Relaxed crystal structures

Hf5Be2P (I4/mcm), relaxed in r2SCAN:
{"group": "I4/mcm", "cell": {"a": 6.654, "c": 12.426}, "sites": [["Hf", "4c", 0, 0, 0], ["Hf", "16l", 0.1666, 0.6666, 0.1469], ["P", "4a", 0, 0, 0.25], ["Be", "8h", 0.3815, 0.8815, 0]]}

HfNb4Be2P (I4/mcm), relaxed in r2SCAN:
{"group": "I4/mcm", "cell": {"a": 6.483, "c": 11.559}, "sites": [["Hf", "4c", 0, 0, 0], ["Nb", "16l", 0.1652, 0.6652, 0.1525], ["P", "4a", 0, 0, 0.25], ["Be", "8h", 0.3806, 0.8806, 0]]}

Sc8HfP (P63/mmc), relaxed in r2SCAN:
{"group": "P6_3/mmc", "cell": {"a": 3.384, "c": 48.296}, "sites": [["P", "2a", 0, 0, 0], ["Sc", "4f", "1/3", "2/3", 0.0328], ["Sc", "4e", 0, 0, 0.0895], ["Sc", "4f", "1/3", "2/3", 0.1439], ["Sc", "4e", 0, 0, 0.199], ["Hf", "2c", "1/3", "2/3", 0.25]]}

Hf6Ti2P (P-62m), no spin, relaxed in r2SCAN:
{"group": "P-62m", "cell": {"a": 7.878, "c": 3.332}, "sites": [["Hf", "3g", 0.2622, 0, 0.5], ["Hf", "3f", 0.6137, 0, 0], ["Ti", "2d", "1/3", "2/3", 0.5], ["P", "1a", 0, 0, 0]]}

Hf4Nb2BeP (C2), relaxed in r2SCAN:
{"group": "I2", "cell": {"a": 10.51, "b": 5.255, "c": 10.429, "beta": 90.14}, "sites": [["Nb", "4c", 0.1023, 0.235, 0.0826], ["Nb", "4c", 0.913, 0.7788, 0.1009], ["Hf", "4c", 0.018, 0.9849, 0.3602], ["Hf", "4c", 0.644, 0.0192, 0.0233], ["Hf", "4c", 0.2144, 0.7501, 0.1864], ["Hf", "4c", 0.818, 0.2705, 0.2083], ["P", "4c", 0.0354, 0.476, 0.29], ["Be", "4c", 0.7088, 0.5299, 0.0287]]}

Sc3HfP (Pbcm), relaxed in r2SCAN:
{"group": "Pbcm", "cell": {"a": 5.811, "b": 6.602, "c": 11.077}, "sites": [["Hf", "4c", 0.607, 0.25, 0], ["Sc", "8e", 0.1128, 0.1083, 0.1069], ["Sc", "4d", 0.593, 0.9572, 0.25], ["P", "4d", 0.1841, 0.796, 0.25]]}

HfTi2Nb6P (Cmcm), relaxed in r2SCAN:
{"group": "Cmcm", "cell": {"a": 3.405, "b": 10.119, "c": 20.319}, "sites": [["Hf", "4c", 0, 0.3614, 0.25], ["Ti", "8f", 0, 0.0614, 0.1736], ["Nb", "8f", 0, 0.7653, 0.1297], ["Nb", "8f", 0, 0.4524, 0.077], ["Nb", "8f", 0, 0.1517, 0.0264], ["P", "4c", 0, 0.6551, 0.25]]}

HfTi2Nb4P (Cmcm), no spin, relaxed in r2SCAN:
{"group": "Cmcm", "cell": {"a": 3.435, "b": 9.987, "c": 16.202}, "sites": [["Hf", "4c", 0, 0.0605, 0.25], ["Ti", "8f", 0, 0.7594, 0.1542], ["Nb", "8f", 0, 0.4645, 0.0982], ["Nb", "8f", 0, 0.1499, 0.0303], ["P", "4c", 0, 0.3524, 0.25]]}

HfTi2Nb5P (Cmcm), no spin, relaxed in r2SCAN:
{"group": "Cmcm", "cell": {"a": 3.419, "b": 10.069, "c": 18.239}, "sites": [["Hf", "4c", 0, 0.2108, 0.25], ["Ti", "8f", 0, 0.9102, 0.1651], ["Nb", "8f", 0, 0.6128, 0.1158], ["Nb", "8f", 0, 0.302, 0.0565], ["Nb", "4a", 0, 0, 0], ["P", "4c", 0, 0.5037, 0.25]]}

HfTi2Nb4P (Cmcm), relaxed in r2SCAN:
{"group": "Cmcm", "cell": {"a": 3.434, "b": 9.989, "c": 16.202}, "sites": [["Hf", "4c", 0, 0.0604, 0.25], ["Ti", "8f", 0, 0.7592, 0.1542], ["Nb", "8f", 0, 0.4644, 0.0982], ["Nb", "8f", 0, 0.1499, 0.0303], ["P", "4c", 0, 0.3524, 0.25]]}
